Relaxed structures from a DFT study of the fcc Cu(111) / fluorite PtAl2(110) junction

They can include metastable forms and reference structures, such as a clean host or a free molecule. Learned potentials proposed many of the starting structures, and made any amorphous part.

The stack (30 Al, 70 Cu and 15 Pt atoms), relaxed in r2SCAN under constraints:
115
Lattice="4.2777 0 0 0 17.7082 0 0 0 32" pbc="T T F"
Cu 1.275 0 6.5
Cu 3.414 1.265 6.5
Cu 1.275 2.53 6.5
Cu 3.414 3.795 6.5
Cu 1.275 5.059 6.5
Cu 3.414 6.324 6.5
Cu 1.275 7.589 6.5
Cu 3.414 8.854 6.5
Cu 1.275 10.119 6.5
Cu 3.414 11.384 6.5
Cu 1.275 12.649 6.5
Cu 3.414 13.914 6.5
Cu 1.275 15.178 6.5
Cu 3.414 16.443 6.5
Cu 2.731 0 8.581
Cu 0.592 1.265 8.581
Cu 2.731 2.53 8.581
Cu 0.592 3.795 8.581
Cu 2.731 5.059 8.581
Cu 0.592 6.324 8.581
Cu 2.731 7.589 8.581
Cu 0.592 8.854 8.581
Cu 2.731 10.119 8.581
Cu 0.592 11.384 8.581
Cu 2.731 12.649 8.581
Cu 0.592 13.914 8.581
Cu 2.731 15.178 8.581
Cu 0.592 16.443 8.581
Cu 4.198 5.057 10.649
Cu 2.048 6.331 10.648
Cu 2.069 1.261 10.662
Cu 4.21 2.525 10.663
Cu 2.066 3.792 10.661
Cu 4.183 7.598 10.652
Cu 2.041 8.86 10.663
Cu 4.173 10.116 10.656
Cu 2.031 11.38 10.655
Cu 4.175 12.646 10.652
Cu 2.042 13.902 10.659
Cu 4.185 15.165 10.653
Cu 2.052 16.432 10.651
Cu 4.201 17.703 10.653
Cu 3.571 1.271 12.746
Cu 3.566 3.788 12.739
Cu 1.397 5.068 12.724
Cu 3.509 6.338 12.708
Cu 1.351 7.615 12.738
Cu 3.448 11.381 12.726
Cu 1.315 12.641 12.748
Cu 3.479 13.905 12.749
Cu 1.366 15.153 12.735
Cu 3.525 16.43 12.717
Cu 1.41 17.703 12.73
Cu 1.441 2.532 12.762
Cu 3.469 8.861 12.76
Cu 1.311 10.119 12.755
Cu 2.963 0.022 14.778
Cu 0.863 1.271 14.848
Cu 0.847 3.79 14.848
Cu 2.93 5.025 14.76
Cu 0.683 6.336 14.754
Cu 2.686 10.082 14.824
Cu 0.525 11.376 14.814
Cu 2.709 12.679 14.802
Cu 0.731 16.421 14.763
Cu 3.016 2.531 14.938
Cu 2.757 7.568 14.855
Cu 0.57 8.825 14.908
Cu 0.608 13.931 14.884
Cu 2.805 15.184 14.858
Al 3.863 1.099 17.008
Al 3.877 4.084 17.002
Pt 1.76 5.551 16.984
Al 3.936 7.014 17.001
Al 3.987 9.996 17.014
Pt 1.864 11.445 17.001
Al 3.976 12.896 17.01
Al 3.914 15.885 17.002
Pt 1.735 17.345 16.996
Al 1.753 1.133 19.023
Pt 3.891 2.596 19.021
Al 1.747 4.06 19.018
Al 1.811 7.031 19.022
Pt 3.95 8.495 19.023
Al 1.815 9.954 19.032
Al 1.814 12.937 19.03
Pt 3.94 14.396 19.021
Al 1.788 15.859 19.025
Al 3.907 1.097 21.088
Al 3.928 4.09 21.088
Pt 1.784 5.544 21.113
Al 3.918 6.998 21.089
Al 3.95 9.993 21.091
Pt 1.801 11.448 21.117
Al 3.932 12.902 21.091
Al 3.93 15.895 21.088
Pt 1.78 17.35 21.114
Al 1.789 1.148 23.16
Pt 3.928 2.593 23.16
Al 1.789 4.039 23.16
Al 1.789 7.051 23.16
Pt 3.928 8.496 23.16
Al 1.789 9.942 23.16
Al 1.789 12.953 23.16
Pt 3.928 14.399 23.16
Al 1.789 15.844 23.16
Al 3.928 1.087 25.223
Al 3.928 4.099 25.223
Pt 1.789 5.545 25.223
Al 3.928 6.99 25.223
Al 3.928 10.002 25.223
Pt 1.789 11.447 25.223
Al 3.928 12.893 25.223
Al 3.928 15.905 25.223
Pt 1.789 17.35 25.223

The stack (30 Al, 70 Cu and 15 Pt atoms), relaxed in r2SCAN under constraints:
115
Lattice="4.2777 0 0 0 17.7082 0 0 0 32" pbc="T T F"
Cu 1.275 0 6.5
Cu 3.414 1.265 6.5
Cu 1.275 2.53 6.5
Cu 3.414 3.795 6.5
Cu 1.275 5.059 6.5
Cu 3.414 6.324 6.5
Cu 1.275 7.589 6.5
Cu 3.414 8.854 6.5
Cu 1.275 10.119 6.5
Cu 3.414 11.384 6.5
Cu 1.275 12.649 6.5
Cu 3.414 13.914 6.5
Cu 1.275 15.178 6.5
Cu 3.414 16.443 6.5
Cu 2.731 0 8.581
Cu 0.592 1.265 8.581
Cu 2.731 2.53 8.581
Cu 0.592 3.795 8.581
Cu 2.731 5.059 8.581
Cu 0.592 6.324 8.581
Cu 2.731 7.589 8.581
Cu 0.592 8.854 8.581
Cu 2.731 10.119 8.581
Cu 0.592 11.384 8.581
Cu 2.731 12.649 8.581
Cu 0.592 13.914 8.581
Cu 2.731 15.178 8.581
Cu 0.592 16.443 8.581
Cu 4.178 5.054 10.646
Cu 4.188 15.177 10.645
Cu 2.039 16.45 10.646
Cu 4.177 0.009 10.653
Cu 2.039 1.266 10.667
Cu 4.173 2.521 10.656
Cu 2.032 3.785 10.651
Cu 2.047 6.314 10.656
Cu 4.192 7.58 10.657
Cu 2.06 8.845 10.657
Cu 4.206 10.114 10.66
Cu 2.068 11.382 10.663
Cu 4.205 12.644 10.663
Cu 2.058 13.913 10.658
Cu 1.327 0.022 12.745
Cu 3.455 3.782 12.716
Cu 1.332 5.043 12.731
Cu 3.504 6.315 12.735
Cu 1.394 7.568 12.74
Cu 3.547 8.844 12.736
Cu 1.423 10.117 12.739
Cu 3.544 13.912 12.732
Cu 1.368 15.193 12.721
Cu 3.481 16.46 12.704
Cu 3.455 1.267 12.774
Cu 1.31 2.518 12.756
Cu 3.567 11.389 12.752
Cu 1.427 12.658 12.756
Cu 2.859 15.137 14.748
Cu 2.666 2.509 14.849
Cu 0.543 3.779 14.792
Cu 2.763 5.091 14.768
Cu 0.8 8.826 14.791
Cu 2.995 10.124 14.809
Cu 0.857 11.399 14.832
Cu 0.789 13.912 14.847
Cu 0.608 16.452 14.759
Cu 0.525 1.246 14.936
Cu 0.684 6.328 14.854
Cu 2.887 7.577 14.875
Cu 2.978 12.658 14.918
Cu 2.695 17.69 14.856
Al 3.976 2.608 17.013
Pt 1.834 4.062 16.992
Al 3.934 5.523 17.001
Al 3.864 8.523 17.008
Pt 1.693 9.974 17.012
Al 3.842 11.426 17.014
Al 3.89 14.418 16.997
Pt 1.789 15.888 16.978
Al 3.954 17.35 17.004
Pt 3.947 1.119 19.028
Al 1.808 2.579 19.03
Al 1.779 5.557 19.021
Pt 3.904 7.019 19.017
Al 1.751 8.479 19.032
Al 1.741 11.473 19.032
Pt 3.882 12.933 19.019
Al 1.744 14.397 19.014
Al 1.812 17.364 19.022
Al 3.933 2.62 21.092
Pt 1.782 4.074 21.115
Al 3.911 5.528 21.088
Al 3.907 8.519 21.087
Pt 1.759 9.975 21.116
Al 3.887 11.431 21.088
Al 3.918 14.423 21.088
Pt 1.774 15.877 21.113
Al 3.909 17.33 21.092
Pt 3.911 1.121 23.16
Al 1.772 2.567 23.16
Al 1.772 5.579 23.16
Pt 3.911 7.024 23.16
Al 1.772 8.469 23.16
Al 1.772 11.481 23.16
Pt 3.911 12.927 23.16
Al 1.772 14.372 23.16
Al 1.772 17.384 23.16
Al 3.911 2.627 25.223
Pt 1.772 4.073 25.223
Al 3.911 5.518 25.223
Al 3.911 8.53 25.223
Pt 1.772 9.975 25.223
Al 3.911 11.421 25.223
Al 3.911 14.433 25.223
Pt 1.772 15.878 25.223
Al 3.911 17.323 25.223

The stack (30 Al, 70 Cu and 15 Pt atoms), relaxed in r2SCAN under constraints:
115
Lattice="4.2777 0 0 0 17.7082 0 0 0 32" pbc="T T F"
Cu 1.275 0 6.5
Cu 3.414 1.265 6.5
Cu 1.275 2.53 6.5
Cu 3.414 3.795 6.5
Cu 1.275 5.059 6.5
Cu 3.414 6.324 6.5
Cu 1.275 7.589 6.5
Cu 3.414 8.854 6.5
Cu 1.275 10.119 6.5
Cu 3.414 11.384 6.5
Cu 1.275 12.649 6.5
Cu 3.414 13.914 6.5
Cu 1.275 15.178 6.5
Cu 3.414 16.443 6.5
Cu 2.731 0 8.581
Cu 0.592 1.265 8.581
Cu 2.731 2.53 8.581
Cu 0.592 3.795 8.581
Cu 2.731 5.059 8.581
Cu 0.592 6.324 8.581
Cu 2.731 7.589 8.581
Cu 0.592 8.854 8.581
Cu 2.731 10.119 8.581
Cu 0.592 11.384 8.581
Cu 2.731 12.649 8.581
Cu 0.592 13.914 8.581
Cu 2.731 15.178 8.581
Cu 0.592 16.443 8.581
Cu 2.037 8.843 10.65
Cu 4.181 10.115 10.65
Cu 4.206 0 10.655
Cu 2.052 1.266 10.652
Cu 4.178 2.531 10.652
Cu 2.035 3.801 10.65
Cu 4.168 5.064 10.659
Cu 2.026 6.322 10.661
Cu 4.168 7.58 10.659
Cu 2.056 11.381 10.652
Cu 4.209 12.647 10.656
Cu 2.074 13.908 10.656
Cu 4.209 15.178 10.656
Cu 2.072 16.447 10.655
Cu 3.522 1.238 12.738
Cu 1.36 2.516 12.716
Cu 3.471 3.787 12.731
Cu 1.311 5.068 12.747
Cu 1.314 7.59 12.745
Cu 3.477 8.868 12.729
Cu 1.366 10.14 12.715
Cu 3.53 11.416 12.738
Cu 1.439 15.178 12.73
Cu 3.442 6.329 12.765
Cu 1.416 12.661 12.758
Cu 3.577 13.921 12.754
Cu 3.572 16.438 12.751
Cu 1.41 17.699 12.753
Cu 4.162 2.515 14.766
Cu 1.923 3.823 14.781
Cu 1.938 8.831 14.774
Cu 4.182 10.145 14.763
Cu 2.195 13.891 14.822
Cu 0.084 15.187 14.82
Cu 2.184 16.486 14.815
Cu 0.008 0.029 14.899
Cu 2.091 1.281 14.859
Cu 4.015 5.068 14.855
Cu 1.858 6.33 14.943
Cu 4.024 7.59 14.858
Cu 2.11 11.379 14.862
Cu 0.027 12.634 14.907
Al 0.968 1.945 17.006
Pt 3.145 3.405 16.997
Al 1.018 4.867 17.01
Al 1.016 7.845 17.008
Pt 3.135 9.313 16.993
Al 0.957 10.775 17.005
Al 0.906 13.756 17.017
Pt 3.024 15.205 17.006
Al 0.908 16.657 17.015
Pt 0.946 0.453 19.023
Al 3.087 1.916 19.027
Al 3.143 4.894 19.029
Pt 0.997 6.356 19.027
Al 3.132 7.82 19.025
Al 3.091 10.795 19.028
Pt 0.941 12.258 19.03
Al 3.068 13.717 19.038
Al 3.08 16.702 19.033
Al 0.973 1.949 21.092
Pt 3.106 3.404 21.118
Al 0.963 4.858 21.094
Al 0.979 7.852 21.093
Pt 3.106 9.307 21.118
Al 0.955 10.761 21.094
Al 0.956 13.757 21.096
Pt 3.087 15.21 21.121
Al 0.939 16.666 21.093
Pt 0.961 0.453 23.164
Al 3.1 1.898 23.164
Al 3.1 4.91 23.164
Pt 0.961 6.356 23.164
Al 3.1 7.801 23.164
Al 3.1 10.813 23.164
Pt 0.961 12.258 23.164
Al 3.1 13.704 23.164
Al 3.1 16.716 23.164
Al 0.961 1.959 25.227
Pt 3.1 3.404 25.227
Al 0.961 4.85 25.227
Al 0.961 7.862 25.227
Pt 3.1 9.307 25.227
Al 0.961 10.753 25.227
Al 0.961 13.764 25.227
Pt 3.1 15.21 25.227
Al 0.961 16.655 25.227

The stack (32 Al, 70 Cu and 16 Pt atoms), relaxed in r2SCAN under constraints:
118
Lattice="4.2777 0 0 0 17.7082 0 0 0 32" pbc="T T F"
Cu 1.275 0 6.5
Cu 3.414 1.265 6.5
Cu 1.275 2.53 6.5
Cu 3.414 3.795 6.5
Cu 1.275 5.059 6.5
Cu 3.414 6.324 6.5
Cu 1.275 7.589 6.5
Cu 3.414 8.854 6.5
Cu 1.275 10.119 6.5
Cu 3.414 11.384 6.5
Cu 1.275 12.649 6.5
Cu 3.414 13.914 6.5
Cu 1.275 15.178 6.5
Cu 3.414 16.443 6.5
Cu 2.731 0 8.581
Cu 0.592 1.265 8.581
Cu 2.731 2.53 8.581
Cu 0.592 3.795 8.581
Cu 2.731 5.059 8.581
Cu 0.592 6.324 8.581
Cu 2.731 7.589 8.581
Cu 0.592 8.854 8.581
Cu 2.731 10.119 8.581
Cu 0.592 11.384 8.581
Cu 2.731 12.649 8.581
Cu 0.592 13.914 8.581
Cu 2.731 15.178 8.581
Cu 0.592 16.443 8.581
Cu 2.046 8.859 10.648
Cu 4.178 10.128 10.649
Cu 4.172 15.165 10.642
Cu 2.042 16.429 10.646
Cu 4.185 17.697 10.644
Cu 2.057 1.262 10.656
Cu 4.203 2.525 10.665
Cu 2.07 3.791 10.668
Cu 4.205 5.056 10.669
Cu 2.065 6.325 10.665
Cu 4.195 7.588 10.656
Cu 2.04 11.388 10.657
Cu 4.173 12.644 10.664
Cu 2.034 13.903 10.653
Cu 3.545 1.251 12.735
Cu 1.387 7.601 12.729
Cu 3.492 8.877 12.715
Cu 1.331 10.143 12.727
Cu 3.44 13.9 12.747
Cu 1.319 15.16 12.719
Cu 3.488 16.421 12.723
Cu 1.377 17.694 12.705
Cu 1.424 2.533 12.751
Cu 3.575 3.802 12.766
Cu 1.435 5.066 12.758
Cu 3.559 6.325 12.756
Cu 3.452 11.391 12.766
Cu 1.304 12.643 12.755
Cu 0.795 1.256 14.795
Cu 2.993 2.519 14.815
Cu 2.899 7.577 14.766
Cu 0.657 8.843 14.759
Cu 2.722 10.093 14.849
Cu 0.535 13.922 14.814
Cu 2.719 15.188 14.806
Cu 0.648 16.458 14.78
Cu 2.857 17.704 14.782
Cu 0.878 3.805 14.874
Cu 3.026 5.061 14.913
Cu 0.837 6.324 14.86
Cu 0.532 11.363 14.898
Cu 2.668 12.617 14.872
Al 3.869 0.799 16.988
Al 1.669 5.162 16.965
Al 3.871 6.822 17.013
Al 3.939 9.542 17.009
Al 1.872 11.204 16.961
Al 3.965 15.566 16.987
Pt 1.686 2.291 17.134
Al 3.813 3.554 17.066
Pt 1.766 8.185 17.091
Al 4.014 12.812 17.064
Pt 1.865 14.072 17.129
Pt 1.778 17.035 17.098
Pt 3.911 5.233 18.984
Pt 3.911 11.134 18.98
Pt 3.915 17.035 19.147
Al 1.765 0.824 19.227
Al 1.768 6.748 19.223
Al 1.775 9.621 19.223
Al 1.787 15.538 19.227
Al 1.764 3.715 19.26
Al 1.782 12.649 19.259
Al 3.912 0.817 21.227
Al 3.901 3.768 21.199
Al 3.918 6.706 21.194
Al 3.904 9.66 21.192
Al 3.923 12.597 21.197
Al 3.914 15.547 21.228
Pt 1.77 2.282 21.275
Pt 1.772 8.183 21.264
Pt 1.777 14.082 21.275
Al 1.773 0.774 23.295
Al 1.773 3.786 23.295
Pt 3.912 5.231 23.295
Al 1.773 6.677 23.295
Al 1.773 9.688 23.295
Pt 3.912 11.134 23.295
Al 1.773 12.579 23.295
Al 1.773 15.591 23.295
Pt 3.912 17.037 23.295
Al 3.912 0.834 25.358
Pt 1.773 2.28 25.358
Al 3.912 3.725 25.358
Al 3.912 6.737 25.358
Pt 1.773 8.183 25.358
Al 3.912 9.628 25.358
Al 3.912 12.64 25.358
Pt 1.773 14.085 25.358
Al 3.912 15.531 25.358

The stack (30 Al, 68 Cu and 15 Pt atoms), relaxed in r2SCAN under constraints:
113
Lattice="4.2777 0 0 0 17.7082 0 0 0 32" pbc="T T F"
Cu 1.275 0 6.5
Cu 3.414 1.265 6.5
Cu 1.275 2.53 6.5
Cu 3.414 3.795 6.5
Cu 1.275 5.059 6.5
Cu 3.414 6.324 6.5
Cu 1.275 7.589 6.5
Cu 3.414 8.854 6.5
Cu 1.275 10.119 6.5
Cu 3.414 11.384 6.5
Cu 1.275 12.649 6.5
Cu 3.414 13.914 6.5
Cu 1.275 15.178 6.5
Cu 3.414 16.443 6.5
Cu 2.731 0 8.581
Cu 0.592 1.265 8.581
Cu 2.731 2.53 8.581
Cu 0.592 3.795 8.581
Cu 2.731 5.059 8.581
Cu 0.592 6.324 8.581
Cu 2.731 7.589 8.581
Cu 0.592 8.854 8.581
Cu 2.731 10.119 8.581
Cu 0.592 11.384 8.581
Cu 2.731 12.649 8.581
Cu 0.592 13.914 8.581
Cu 2.731 15.178 8.581
Cu 0.592 16.443 8.581
Cu 2.057 1.27 10.64
Cu 4.181 2.541 10.64
Cu 4.182 10.107 10.639
Cu 2.058 11.379 10.639
Cu 4.213 -0.001 10.651
Cu 2.025 3.803 10.655
Cu 4.155 5.063 10.669
Cu 2.016 6.324 10.676
Cu 4.155 7.583 10.667
Cu 2.025 8.844 10.653
Cu 4.214 12.649 10.651
Cu 2.087 13.913 10.655
Cu 4.226 15.178 10.664
Cu 2.085 16.443 10.654
Cu 1.452 0.003 12.736
Cu 3.532 1.26 12.7
Cu 1.349 2.496 12.723
Cu 3.441 3.758 12.734
Cu 3.441 8.9 12.731
Cu 1.352 10.161 12.72
Cu 3.535 11.397 12.7
Cu 1.454 12.653 12.737
Cu 1.5 15.182 12.747
Cu 1.281 5.043 12.76
Cu 3.412 6.33 12.781
Cu 1.28 7.616 12.759
Cu 3.623 13.902 12.764
Cu 3.623 16.461 12.764
Cu 0.125 0.3 14.786
Cu 2.674 2.245 14.834
Cu 0.559 3.571 14.782
Cu 2.717 4.867 14.806
Cu 0.583 6.33 14.823
Cu 2.716 7.792 14.804
Cu 0.556 9.089 14.78
Cu 2.672 10.417 14.834
Cu 0.126 12.363 14.785
Cu 2.211 13.897 14.82
Cu 0.078 15.188 14.808
Cu 2.211 16.477 14.818
Pt 2.456 0.46 16.745
Al 0.339 1.954 16.745
Al 0.34 10.707 16.743
Pt 2.457 12.203 16.744
Al 0.328 13.703 16.848
Al 0.329 16.67 16.849
Al 0.273 4.872 16.882
Pt 2.41 6.331 16.896
Al 0.273 7.79 16.882
Al 2.453 1.896 18.818
Al 2.442 10.766 18.817
Al 2.451 13.711 18.819
Al 2.439 16.66 18.82
Pt 0.305 3.352 18.869
Al 2.435 4.814 18.893
Al 2.444 7.849 18.893
Pt 0.304 9.311 18.868
Pt 0.304 15.185 18.858
Pt 2.449 0.424 20.931
Al 0.301 1.868 20.925
Al 0.315 4.874 20.924
Al 0.297 7.788 20.924
Al 0.318 10.793 20.925
Pt 2.447 12.238 20.929
Al 0.299 13.69 20.913
Al 0.319 16.681 20.914
Pt 2.445 6.331 20.951
Al 2.448 1.934 22.985
Pt 0.309 3.38 22.985
Al 2.448 4.825 22.985
Al 2.448 7.837 22.985
Pt 0.309 9.282 22.985
Al 2.448 10.728 22.985
Al 2.448 13.74 22.985
Pt 0.309 15.185 22.985
Al 2.448 16.63 22.985
Pt 2.448 0.428 25.048
Al 0.309 1.874 25.048
Al 0.309 4.886 25.048
Pt 2.448 6.331 25.048
Al 0.309 7.776 25.048
Al 0.309 10.788 25.048
Pt 2.448 12.234 25.048
Al 0.309 13.679 25.048
Al 0.309 16.691 25.048

The stack (30 Al, 69 Cu and 15 Pt atoms), relaxed in r2SCAN under constraints:
114
Lattice="4.2777 0 0 0 17.7082 0 0 0 32" pbc="T T F"
Cu 1.275 0 6.5
Cu 3.414 1.265 6.5
Cu 1.275 2.53 6.5
Cu 3.414 3.795 6.5
Cu 1.275 5.059 6.5
Cu 3.414 6.324 6.5
Cu 1.275 7.589 6.5
Cu 3.414 8.854 6.5
Cu 1.275 10.119 6.5
Cu 3.414 11.384 6.5
Cu 1.275 12.649 6.5
Cu 3.414 13.914 6.5
Cu 1.275 15.178 6.5
Cu 3.414 16.443 6.5
Cu 2.731 0 8.581
Cu 0.592 1.265 8.581
Cu 2.731 2.53 8.581
Cu 0.592 3.795 8.581
Cu 2.731 5.059 8.581
Cu 0.592 6.324 8.581
Cu 2.731 7.589 8.581
Cu 0.592 8.854 8.581
Cu 2.731 10.119 8.581
Cu 0.592 11.384 8.581
Cu 2.731 12.649 8.581
Cu 0.592 13.914 8.581
Cu 2.731 15.178 8.581
Cu 0.592 16.443 8.581
Cu 4.19 10.116 10.643
Cu 2.045 11.383 10.643
Cu 2.044 1.26 10.652
Cu 4.185 2.535 10.652
Cu 2.053 3.813 10.653
Cu 4.194 5.072 10.664
Cu 2.054 6.342 10.666
Cu 4.19 7.604 10.659
Cu 2.05 8.861 10.657
Cu 4.188 12.648 10.651
Cu 2.048 13.905 10.662
Cu 4.183 15.163 10.657
Cu 2.035 16.427 10.652
Cu 4.175 17.697 10.654
Cu 3.523 1.269 12.734
Cu 1.409 2.569 12.694
Cu 3.547 3.818 12.74
Cu 3.52 6.385 12.749
Cu 1.353 10.153 12.744
Cu 3.493 11.376 12.699
Cu 3.486 16.385 12.725
Cu 1.359 17.67 12.72
Cu 1.397 5.109 12.755
Cu 1.358 7.65 12.757
Cu 3.484 8.911 12.754
Cu 1.358 12.613 12.755
Cu 3.492 13.859 12.772
Cu 1.353 15.131 12.762
Cu 1.333 1.305 14.734
Cu 3.028 5.054 14.784
Cu 0.764 6.396 14.83
Cu 2.827 7.756 14.834
Cu 0.633 9.041 14.824
Cu 4.154 12.425 14.804
Cu 1.923 13.838 14.841
Cu 3.733 17.643 14.776
Cu 3.292 2.538 14.901
Cu 1.007 3.793 14.857
Cu 2.725 10.348 14.866
Cu 4 15.09 14.874
Cu 1.742 16.384 14.877
Al 0.281 10.676 16.774
Pt 2.382 12.167 16.794
Pt 2.374 0.398 16.932
Al 0.187 7.759 16.937
Al 0.266 13.653 16.93
Al 0.228 16.622 16.95
Al 0.261 1.85 16.961
Al 0.172 4.851 16.965
Pt 2.326 6.288 16.959
Pt 0.221 9.28 18.923
Al 2.36 10.731 18.877
Al 2.374 13.656 18.892
Pt 0.227 15.122 18.949
Al 2.371 1.883 18.962
Pt 0.22 3.345 18.971
Al 2.348 4.797 18.979
Al 2.361 7.811 18.956
Al 2.359 16.594 18.954
Pt 2.365 0.386 21.036
Al 0.218 1.835 21.021
Al 0.231 4.858 21.024
Pt 2.362 6.313 21.037
Al 0.213 7.77 20.994
Al 0.236 10.746 20.996
Pt 2.365 12.193 21.01
Al 0.218 13.644 21.01
Al 0.235 16.638 21.002
Al 2.365 1.899 23.075
Pt 0.226 3.344 23.075
Al 2.365 4.79 23.075
Al 2.365 7.802 23.075
Pt 0.226 9.247 23.075
Al 2.365 10.693 23.075
Al 2.365 13.705 23.075
Pt 0.226 15.15 23.075
Al 2.365 16.595 23.075
Pt 2.365 0.393 25.139
Al 0.226 1.838 25.139
Al 0.226 4.85 25.139
Pt 2.365 6.296 25.139
Al 0.226 7.741 25.139
Al 0.226 10.753 25.139
Pt 2.365 12.199 25.139
Al 0.226 13.644 25.139
Al 0.226 16.656 25.139

One of the parted halves (70 Cu atoms), relaxed in r2SCAN with the first 28 atoms held:
70
Lattice="4.2777 0 0 0 17.7082 0 0 0 32" pbc="T T F"
Cu 1.275 0 6.5
Cu 3.414 1.265 6.5
Cu 1.275 2.53 6.5
Cu 3.414 3.795 6.5
Cu 1.275 5.059 6.5
Cu 3.414 6.324 6.5
Cu 1.275 7.589 6.5
Cu 3.414 8.854 6.5
Cu 1.275 10.119 6.5
Cu 3.414 11.384 6.5
Cu 1.275 12.649 6.5
Cu 3.414 13.914 6.5
Cu 1.275 15.178 6.5
Cu 3.414 16.443 6.5
Cu 2.731 0 8.581
Cu 0.592 1.265 8.581
Cu 2.731 2.53 8.581
Cu 0.592 3.795 8.581
Cu 2.731 5.059 8.581
Cu 0.592 6.324 8.581
Cu 2.731 7.589 8.581
Cu 0.592 8.854 8.581
Cu 2.731 10.119 8.581
Cu 0.592 11.384 8.581
Cu 2.731 12.649 8.581
Cu 0.592 13.914 8.581
Cu 2.731 15.178 8.581
Cu 0.592 16.443 8.581
Cu 4.188 0.002 10.662
Cu 2.048 1.267 10.661
Cu 4.186 2.532 10.661
Cu 2.048 3.797 10.661
Cu 4.186 5.062 10.661
Cu 2.047 6.327 10.659
Cu 4.185 7.591 10.659
Cu 2.045 8.856 10.659
Cu 4.184 10.121 10.66
Cu 2.044 11.385 10.661
Cu 4.182 12.65 10.661
Cu 2.044 13.915 10.66
Cu 4.185 15.181 10.661
Cu 2.048 16.446 10.662
Cu 1.366 0.004 12.742
Cu 3.505 1.268 12.741
Cu 1.367 2.534 12.74
Cu 3.506 3.798 12.741
Cu 1.366 5.064 12.739
Cu 3.502 6.328 12.738
Cu 1.363 7.592 12.737
Cu 3.502 8.856 12.738
Cu 1.363 10.121 12.739
Cu 3.502 11.386 12.739
Cu 1.363 12.652 12.739
Cu 3.501 13.916 12.739
Cu 1.363 15.182 12.741
Cu 3.503 16.447 12.742
Cu 0.682 1.262 14.807
Cu 2.821 2.527 14.806
Cu 0.68 3.792 14.804
Cu 2.817 5.057 14.804
Cu 0.677 6.322 14.802
Cu 2.816 7.586 14.803
Cu 0.678 8.851 14.803
Cu 2.818 10.116 14.804
Cu 0.679 11.381 14.803
Cu 2.817 12.645 14.804
Cu 0.678 13.91 14.804
Cu 2.818 15.175 14.806
Cu 0.681 16.44 14.807
Cu 2.82 17.705 14.808

One of the parted halves (30 Al and 15 Pt atoms), relaxed in r2SCAN with the first 18 atoms held:
45
Lattice="4.2777 0 0 0 17.7082 0 0 0 32" pbc="T T F"
Pt 3.911 1.121 23.16
Al 1.772 2.567 23.16
Al 1.772 5.579 23.16
Pt 3.911 7.024 23.16
Al 1.772 8.469 23.16
Al 1.772 11.481 23.16
Pt 3.911 12.927 23.16
Al 1.772 14.372 23.16
Al 1.772 17.384 23.16
Al 3.911 2.627 25.223
Pt 1.772 4.073 25.223
Al 3.911 5.518 25.223
Al 3.911 8.53 25.223
Pt 1.772 9.975 25.223
Al 3.911 11.421 25.223
Al 3.911 14.433 25.223
Pt 1.772 15.878 25.223
Al 3.911 17.323 25.223
Al 3.911 2.721 17.093
Pt 1.771 4.073 17.057
Al 3.909 5.425 17.093
Al 3.911 8.623 17.092
Pt 1.772 9.975 17.056
Al 3.91 11.327 17.092
Al 3.911 14.526 17.092
Pt 1.771 15.878 17.056
Al 3.909 17.23 17.092
Pt 3.91 1.12 18.987
Pt 3.91 7.025 18.987
Pt 3.911 12.927 18.987
Al 1.766 2.578 19.064
Al 1.776 5.567 19.064
Al 1.767 8.482 19.064
Al 1.777 11.469 19.064
Al 1.767 14.384 19.064
Al 1.776 17.371 19.064
Al 3.917 2.617 21.091
Pt 1.771 4.072 21.117
Al 3.903 5.528 21.091
Al 3.918 8.52 21.091
Pt 1.772 9.976 21.117
Al 3.904 11.431 21.091
Al 3.917 14.422 21.091
Pt 1.771 15.878 21.117
Al 3.903 17.333 21.091
